Relaxed crystal structures

Ba5Sb2P (C2/c), relaxed in r2SCAN+rVV10:
{"group": "C2/c", "cell": {"a": 18.537, "b": 8.064, "c": 9.104, "beta": 93.71}, "sites": [["Ba", "4e", 0, 0.0761, 0.25], ["Ba", "8f", 0.0895, 0.3755, 0.925], ["Ba", "8f", 0.2212, 0.0698, 0.3093], ["Sb", "8f", 0.102, 0.2138, 0.5683], ["P", "4c", 0.25, 0.25, 0]]}

Ba2P (R-3m), relaxed in r2SCAN+rVV10:
{"group": "R-3m", "cell": {"a": 4.661, "c": 23.092}, "sites": [["P", "3a", 0, 0, 0], ["Ba", "6c", 0, 0, 0.2601]]}

Ba5P3 (R-3m), relaxed in r2SCAN+rVV10:
{"group": "R-3m", "cell": {"a": 4.703, "c": 56.483}, "sites": [["Ba", "3a", 0, 0, 0], ["Ba", "6c", 0, 0, 0.3941], ["Ba", "6c", 0, 0, 0.1965], ["P", "6c", 0, 0, 0.2975], ["P", "3b", 0, 0, 0.5]]}

Ba5P3 (R-3m), no spin, relaxed in r2SCAN+rVV10:
{"group": "R-3m", "cell": {"a": 4.691, "c": 57.668}, "sites": [["Ba", "3a", 0, 0, 0], ["Ba", "6c", 0, 0, 0.3932], ["Ba", "6c", 0, 0, 0.196], ["P", "6c", 0, 0, 0.2982], ["P", "3b", 0, 0, 0.5]]}

SbP (P2/m), relaxed in r2SCAN+rVV10:
{"group": "P2/m", "cell": {"a": 4.357, "b": 3.835, "c": 6.31, "beta": 109.41}, "sites": [["Sb", "2m", -0.0305, 0, 0.2536], ["P", "2n", 0.3894, 0.5, 0.3161]]}

SbP5 (P2/m), relaxed in r2SCAN+rVV10:
{"group": "P2/m", "cell": {"a": 13.81, "b": 3.439, "c": 6.706, "beta": 121.92}, "sites": [["Sb", "2m", -0.0324, 0, 0.2565], ["P", "2n", 0.1074, 0.5, 0.2883], ["P", "2n", 0.2472, 0.5, 0.6645], ["P", "2m", 0.3586, 0, 0.6871], ["P", "2m", 0.3207, 0, 0.317], ["P", "2n", 0.4253, 0.5, 0.315]]}

SbP2 (P2/m), relaxed in r2SCAN+rVV10:
{"group": "P2/m", "cell": {"a": 4.505, "b": 10.983, "c": 6.297, "beta": 111.99}, "sites": [["Sb", "4o", -0.0416, 0.3288, 0.2599], ["P", "2m", -0.003, 0, 0.3159], ["P", "4o", 0.3382, 0.1471, 0.3174], ["P", "2n", 0.3735, 0.5, 0.3126]]}

SbP4 (P2/m), relaxed in r2SCAN+rVV10:
{"group": "P2/m", "cell": {"a": 24.747, "b": 3.237, "c": 6.434, "beta": 120.86}, "sites": [["Sb", "1d", 0.5, 0, 0], ["Sb", "1g", 0.5, 0, 0.5], ["Sb", "2m", 0.3569, 0, 0.7184], ["P", "2m", -0.0104, 0, 0.8071], ["P", "2n", 0.0496, 0.5, 0.8063], ["P", "2n", 0.1334, 0.5, 0.1894], ["P", "2m", 0.1927, 0, 0.1836], ["P", "2m", 0.1725, 0, 0.7986], ["P", "2n", 0.2328, 0.5, 0.7986], ["P", "2n", 0.3172, 0.5, 0.182], ["P", "2m", 0.3713, 0, 0.1407]]}

SbP4 (C2/m), relaxed in r2SCAN+rVV10:
{"group": "C2/m", "cell": {"a": 12.832, "b": 6.519, "c": 22.013, "beta": 105.67}, "sites": [["Sb", "4e", 0.25, 0.25, 0], ["Sb", "4g", 0, 0.2292, 0], ["Sb", "8j", 0.0688, 0.2837, 0.1428], ["P", "4i", 0.0285, 0, 0.7318], ["P", "4i", 0.1277, 0, 0.5497], ["P", "4i", 0.178, 0, 0.816], ["P", "4i", 0.2228, 0, 0.3668], ["P", "4i", 0.2783, 0, 0.6325], ["P", "4i", 0.3137, 0, 0.1852], ["P", "4i", 0.3728, 0, 0.4504], ["P", "4i", 0.4668, 0, 0.2678], ["P", "8j", 0.0614, 0.2491, 0.6716], ["P", "8j", 0.1375, 0.2561, 0.8709], ["P", "8j", 0.1586, 0.2501, 0.4896], ["P", "8j", 0.2443, 0.2483, 0.6923]]}

SbP6 (C2/m), relaxed in r2SCAN+rVV10:
{"group": "C2/m", "cell": {"a": 12.8, "b": 6.54, "c": 30.808, "beta": 109.94}, "sites": [["Sb", "4e", 0.25, 0.25, 0], ["Sb", "4g", 0, 0.2287, 0], ["Sb", "8j", 0.0903, 0.284, 0.1042], ["P", "8j", 0.8821, 0.2562, 0.0943], ["P", "4i", 0.8496, 0, 0.1346], ["P", "4i", 0.3409, 0, 0.1354], ["P", "4i", 0.0105, 0, 0.1959], ["P", "4i", 0.5053, 0, 0.1955], ["P", "8j", 0.9861, 0.2493, 0.2401], ["P", "8j", 0.8003, 0.2482, 0.2252], ["P", "4i", 0.7743, 0, 0.2689], ["P", "4i", 0.2755, 0, 0.2684], ["P", "4i", 0.9358, 0, 0.3295], ["P", "4i", 0.4365, 0, 0.3294], ["P", "8j", 0.9138, 0.2504, 0.3735], ["P", "8j", 0.7283, 0.2503, 0.3587], ["P", "4i", 0.705, 0, 0.4025], ["P", "4i", 0.2048, 0, 0.4026], ["P", "4i", 0.8657, 0, 0.4634], ["P", "4i", 0.3656, 0, 0.4634], ["P", "8j", 0.8427, 0.25, 0.5074]]}

SbP8 (C2/m), relaxed in r2SCAN+rVV10:
{"group": "C2/m", "cell": {"a": 12.781, "b": 6.55, "c": 39.718, "beta": 112.33}, "sites": [["Sb", "4e", 0.25, 0.25, 0], ["Sb", "4g", 0, 0.2248, 0], ["Sb", "8j", 0.1022, 0.2845, 0.0822], ["P", "8j", 0.8926, 0.2565, 0.0745], ["P", "4i", 0.8648, 0, 0.1062], ["P", "4i", 0.3561, 0, 0.107], ["P", "4i", 0.0328, 0, 0.1545], ["P", "4i", 0.5275, 0, 0.1542], ["P", "8j", 0.013, 0.2492, 0.1893], ["P", "8j", 0.8255, 0.2482, 0.1776], ["P", "4i", 0.8045, 0, 0.2121], ["P", "4i", 0.3057, 0, 0.2117], ["P", "4i", 0.973, 0, 0.2598], ["P", "4i", 0.4737, 0, 0.2597], ["P", "8j", 0.9559, 0.2505, 0.2945], ["P", "8j", 0.7687, 0.2503, 0.2828], ["P", "4i", 0.7502, 0, 0.3174], ["P", "4i", 0.25, 0, 0.3174], ["P", "4i", 0.9176, 0, 0.3653], ["P", "4i", 0.4175, 0, 0.3654], ["P", "8j", 0.8996, 0.2499, 0.4], ["P", "8j", 0.7126, 0.2499, 0.3885], ["P", "4i", 0.6943, 0, 0.4231], ["P", "4i", 0.1943, 0, 0.4231], ["P", "4i", 0.8616, 0, 0.4711], ["P", "4i", 0.3616, 0, 0.4711], ["P", "8j", 0.8435, 0.25, 0.5057]]}

SbP8 (C2/m), relaxed in r2SCAN+rVV10:
{"group": "C2/m", "cell": {"a": 10.803, "b": 3.272, "c": 21.914, "beta": 88.67}, "sites": [["Sb", "4i", 0.9261, 0, 0.4468], ["P", "4i", 0.9025, 0, 0.0195], ["P", "4i", 0.4052, 0, 0.0869], ["P", "4i", 0.6024, 0, 0.118], ["P", "4i", 0.1061, 0, 0.1853], ["P", "4i", 0.9136, 0, 0.2274], ["P", "4i", 0.4283, 0, 0.2949], ["P", "4i", 0.628, 0, 0.3191], ["P", "4i", 0.1348, 0, 0.3861]]}

SbP8 (P-1), relaxed in r2SCAN+rVV10:
{"group": "P-1", "cell": {"a": 5.655, "b": 6.572, "c": 21.853, "alpha": 90.01, "beta": 88.77, "gamma": 73.12}, "sites": [["Sb", "2i", 0.8554, 0.0649, 0.4459], ["Sb", "2i", 0.8547, 0.5069, 0.4461], ["P", "2i", 0.8057, 0.0487, 0.0196], ["P", "2i", 0.8058, 0.5484, 0.0196], ["P", "2i", 0.8125, 0.2969, 0.0872], ["P", "2i", 0.8123, 0.797, 0.0871], ["P", "2i", 0.2063, 0.1985, 0.1181], ["P", "2i", 0.2062, 0.6985, 0.1177], ["P", "2i", 0.2146, 0.9458, 0.1853], ["P", "2i", 0.2142, 0.4474, 0.1852], ["P", "2i", 0.8306, 0.0422, 0.2276], ["P", "2i", 0.8303, 0.5429, 0.2276], ["P", "2i", 0.8667, 0.2836, 0.2947], ["P", "2i", 0.8574, 0.7858, 0.2954], ["P", "2i", 0.2669, 0.1833, 0.3177], ["P", "2i", 0.2547, 0.687, 0.3204], ["P", "2i", 0.2756, 0.9356, 0.3862], ["P", "2i", 0.2735, 0.4279, 0.386]]}
